Relaxed surfaces of CuZn3S4 (I-42m)

Miller indices refer to the conventional cell with roughly a = 5.3 Å, c = 10.6 Å. A slab's termination, or an adsorbate's site, needn't be the most stable one. Unless it was free, the lattice is the bulk crystal's, which may come from another functional.

A (102) slab (5 Cu, 20 S and 15 Zn atoms), relaxed in RPBE:
40
Lattice="5.4424 0 0 0 15.4575 0 0 0 21.9298" pbc="T T F"
S 1.329 0.046 6.917
S 1.327 3.848 6.952
S 1.482 7.718 7.04
S 1.502 11.635 7.071
Zn 2.44 1.936 7.538
Zn 2.467 5.72 7.543
Cu 2.393 9.672 7.493
Zn 2.463 13.656 7.531
Cu 0.153 0.019 8.914
Zn 0.106 7.739 8.949
Zn 0.079 3.849 8.964
S 4.113 9.675 8.967
Zn 0.088 11.616 8.953
S 4.199 13.596 9.047
S 4.17 1.89 9.065
S 4.16 5.798 9.088
S 1.374 0.013 10.934
Zn 2.78 9.681 10.94
Zn 2.78 1.944 10.989
S 1.417 3.899 10.962
Cu 2.767 5.813 10.965
S 1.417 7.727 10.967
S 1.374 11.612 10.996
Zn 2.789 13.541 10.965
S 4.16 5.828 12.842
S 4.17 9.735 12.865
S 4.199 13.486 12.882
Zn 0.088 0.009 12.976
S 4.113 1.95 12.963
Zn 0.106 3.886 12.981
Zn 0.079 7.776 12.965
Cu 0.153 11.606 13.015
Cu 2.393 1.953 14.437
Zn 2.467 5.905 14.387
Zn 2.44 9.689 14.391
Zn 2.463 13.427 14.399
S 1.482 3.907 14.89
S 1.502 15.447 14.859
S 1.327 7.777 14.978
S 1.329 11.579 15.013

A (110) slab (3 Cu, 12 S and 9 Zn atoms), relaxed in RPBE with the first 12 atoms held:
24
Lattice="6.7025 0 0 -2.2833 6.3016 0 0 0 23.7945" pbc="T T F"
S 3.323 2.37 5.741
S -1.224 5.558 5.711
Zn 3.079 0.169 6.28
Zn 5.31 3.349 6.28
Cu 2.282 3.1 7.657
Zn -2.258 6.284 7.713
S 0.05 2.37 7.797
S 2.208 5.447 7.797
Zn 3.351 0 9.702
S 3.317 2.374 9.668
Zn -1.142 3.151 9.702
S -1.176 5.525 9.736
S -0.04 2.319 11.646
Zn 2.201 3.157 11.611
S 2.225 5.549 11.646
Cu -2.274 6.295 11.623
S -1.114 5.482 13.489
S 3.315 2.375 13.577
Zn -1.098 3.104 13.661
Zn 1.126 6.277 13.661
Zn 6.484 0.153 15.036
Cu 1.929 3.347 15.076
S 0.018 2.344 15.581
S 2.222 5.486 15.581

A (110) slab with CO2H added as an adsorbate (1 C, 3 Cu, 1 H, 2 O, 12 S and 9 Zn atoms), relaxed in RPBE with the first 12 atoms held:
28
Lattice="6.7025 0 0 -2.2833 6.3016 0 0 0 23.7945" pbc="T T F"
S 3.323 2.37 5.741
S -1.224 5.558 5.711
Zn 3.079 0.169 6.28
Zn 5.31 3.349 6.28
Cu 2.282 3.1 7.657
Zn -2.258 6.284 7.713
S 0.05 2.37 7.797
S 2.208 5.447 7.797
Zn 3.351 0 9.702
S 3.317 2.374 9.668
Zn -1.142 3.151 9.702
S -1.176 5.525 9.736
Cu 0.01 0.028 11.616
Zn 2.202 3.142 11.615
S 2.242 5.534 11.629
S -0.043 2.346 11.673
Zn 3.339 0.062 13.463
S -1.123 5.49 13.508
S 3.3 2.406 13.617
Zn -1.117 3.099 13.684
Zn -0.013 0.289 15.088
Cu 1.847 3.269 15.124
S 2.298 5.484 15.506
S -0.134 2.429 15.735
C 3.543 0.004 16.84
H 4.902 1.398 16.967
O 0.184 5.848 17.136
O 4.064 1.098 17.404

A (110) slab with CO2H added as an adsorbate (1 C, 3 Cu, 1 H, 2 O, 12 S and 9 Zn atoms), relaxed in RPBE with the first 12 atoms held:
28
Lattice="6.7025 0 0 -2.2833 6.3016 0 0 0 23.7945" pbc="T T F"
S 0.026 2.342 5.722
S 2.226 5.479 5.722
Cu 1.938 3.341 6.226
Zn 6.493 0.147 6.255
Zn -1.084 3.102 7.647
Zn 1.133 6.264 7.647
S 3.332 2.364 7.717
S -1.113 5.481 7.812
Cu 0 0 9.668
S -0.022 2.324 9.668
Zn 2.21 3.151 9.668
S 2.226 5.53 9.668
Zn -1.147 3.167 11.549
Zn 3.327 0.004 11.558
S 3.325 2.376 11.624
S -1.203 5.536 11.627
Cu 1.952 3.384 13.067
S -0.002 2.347 13.54
S 2.155 5.561 13.613
Zn -2.265 6.261 13.601
Zn -1.142 3.343 15.21
Zn 3.113 0.093 15.29
S -1.266 5.565 15.695
S 4.021 1.973 16.451
C 2.577 2.987 16.976
O 1.462 2.529 17.062
H 3.771 4.534 17.088
O 2.845 4.27 17.304

A (110) slab with CO2H added as an adsorbate (1 C, 3 Cu, 1 H, 2 O, 12 S and 9 Zn atoms), relaxed in RPBE with the first 12 atoms held:
28
Lattice="6.7025 0 0 -2.2833 6.3016 0 0 0 23.7945" pbc="T T F"
S 0.026 2.342 5.722
S 2.226 5.479 5.722
Cu 1.938 3.341 6.226
Zn 6.493 0.147 6.255
Zn -1.084 3.102 7.647
Zn 1.133 6.264 7.647
S 3.332 2.364 7.717
S -1.113 5.481 7.812
Cu 0 0 9.668
S -0.022 2.324 9.668
Zn 2.21 3.151 9.668
S 2.226 5.53 9.668
S 3.308 2.379 11.622
Zn -1.131 3.155 11.594
S -1.179 5.524 11.577
Zn 1.065 6.287 11.593
Cu 2.111 3.213 13.43
S -0.024 2.332 13.528
S 2.211 5.521 13.525
Zn -2.187 6.225 13.651
S 3.131 2.492 15.265
Zn 3.295 0.158 15.393
Zn 5.381 3.136 15.394
S -1.085 5.45 15.547
O 4.525 0.106 17.014
O 5.848 1.997 17.014
C 5.413 0.893 17.466
H 5.887 0.561 18.413

A (110) slab with CO2H added as an adsorbate (1 C, 3 Cu, 1 H, 2 O, 12 S and 9 Zn atoms), relaxed in RPBE with the first 12 atoms held:
28
Lattice="6.7025 0 0 -2.2833 6.3016 0 0 0 23.7945" pbc="T T F"
S 3.323 2.37 5.741
S -1.224 5.558 5.711
Zn 3.079 0.169 6.28
Zn 5.31 3.349 6.28
Cu 2.282 3.1 7.657
Zn -2.258 6.284 7.713
S 0.05 2.37 7.797
S 2.208 5.447 7.797
Zn 3.351 0 9.702
S 3.317 2.374 9.668
Zn -1.142 3.151 9.702
S -1.176 5.525 9.736
S -0.027 2.308 11.624
Zn 2.205 3.148 11.63
S 2.206 5.533 11.638
Cu 4.407 6.287 11.612
S -1.216 5.49 13.485
S 3.343 2.372 13.59
Zn -1.063 3.114 13.638
Zn 1.019 6.277 13.576
Zn 6.538 0.016 15.382
S 0.252 2.374 15.423
Cu 2.306 3.342 15.462
S 2.02 5.64 15.545
O 3.758 3.327 16.831
O -1.744 5.283 16.998
C 4.586 4.132 17.368
H 5.053 3.75 18.3

A (110) slab (3 Cu, 12 S and 9 Zn atoms), relaxed in RPBE with the first 12 atoms held:
24
Lattice="6.7025 0 0 -2.2833 6.3016 0 0 0 23.7945" pbc="T T F"
S 0.026 2.342 5.722
S 2.226 5.479 5.722
Cu 1.938 3.341 6.226
Zn 6.493 0.147 6.255
Zn -1.084 3.102 7.647
Zn 1.133 6.264 7.647
S 3.332 2.364 7.717
S -1.113 5.481 7.812
Cu 0 0 9.668
S -0.022 2.324 9.668
Zn 2.21 3.151 9.668
S 2.226 5.53 9.668
Zn 3.335 0.004 11.566
S 3.295 2.39 11.647
Zn 5.552 3.164 11.566
S -1.202 5.543 11.592
S 0.023 2.389 13.498
S 2.18 5.465 13.497
Zn 6.697 0.003 13.606
Cu 2.252 3.121 13.649
Zn 3.048 0.185 15.012
Zn 5.282 3.37 15.012
S 3.299 2.385 15.558
S -1.248 5.574 15.6
